Relaxed crystal structures

PdZnP2 (Pca21), relaxed in r2SCAN:
{"group": "Pca2_1", "cell": {"a": 7.374, "b": 5.474, "c": 6.485}, "sites": [["Zn", "4a", 0.1093, 0.263, 0.865], ["Pd", "4a", 0.8915, 0.2594, 0.1922], ["P", "4a", 0.1077, 0.8858, 0.0553], ["P", "4a", 0.9062, 0.6107, 0.966]]}

BeZnP2 (Cmcm), relaxed in r2SCAN:
{"group": "Cmcm", "cell": {"a": 3.86, "b": 19.221, "c": 3.567}, "sites": [["Be", "4c", 0, 0.7556, 0.25], ["Zn", "4c", 0, 0.6032, 0.25], ["P", "4c", 0, 0.0361, 0.25], ["P", "4c", 0, 0.3135, 0.25]]}

BeZnP2 (Pca21), relaxed in r2SCAN:
{"group": "Pca2_1", "cell": {"a": 6.635, "b": 5.437, "c": 7.198}, "sites": [["Zn", "4a", 0.1089, 0.2495, 0.865], ["Be", "4a", 0.8905, 0.1758, 0.1514], ["P", "4a", 0.081, 0.8818, 0.0781], ["P", "4a", 0.9525, 0.6382, 0.8674]]}

CrZnP2 (P63/mmc), relaxed in r2SCAN:
{"group": "P6_3/mmc", "cell": {"a": 3.544, "c": 11.084}, "sites": [["Zn", "2a", 0, 0, 0], ["Cr", "2b", 0, 0, 0.25], ["P", "4f", "1/3", "2/3", 0.1349]]}

NiZnP2 (Cmcm), relaxed in r2SCAN:
{"group": "Cmcm", "cell": {"a": 3.82, "b": 18.719, "c": 3.725}, "sites": [["Ni", "4c", 0, 0.7477, 0.25], ["Zn", "4c", 0, 0.6052, 0.25], ["P", "4c", 0, 0.0341, 0.25], ["P", "4c", 0, 0.313, 0.25]]}

FeZnP2 (P63/mmc), relaxed in r2SCAN:
{"group": "P6_3/mmc", "cell": {"a": 3.723, "c": 10.057}, "sites": [["Zn", "2a", 0, 0, 0], ["Fe", "2b", 0, 0, 0.25], ["P", "4f", "1/3", "2/3", 0.142]]}

NiZnP2 (P-3m1), relaxed in r2SCAN:
{"group": "P-3m1", "cell": {"a": 3.659, "c": 4.941}, "sites": [["Ni", "1a", 0, 0, 0], ["Zn", "1b", 0, 0, 0.5], ["P", "2d", "1/3", "2/3", 0.1942]]}
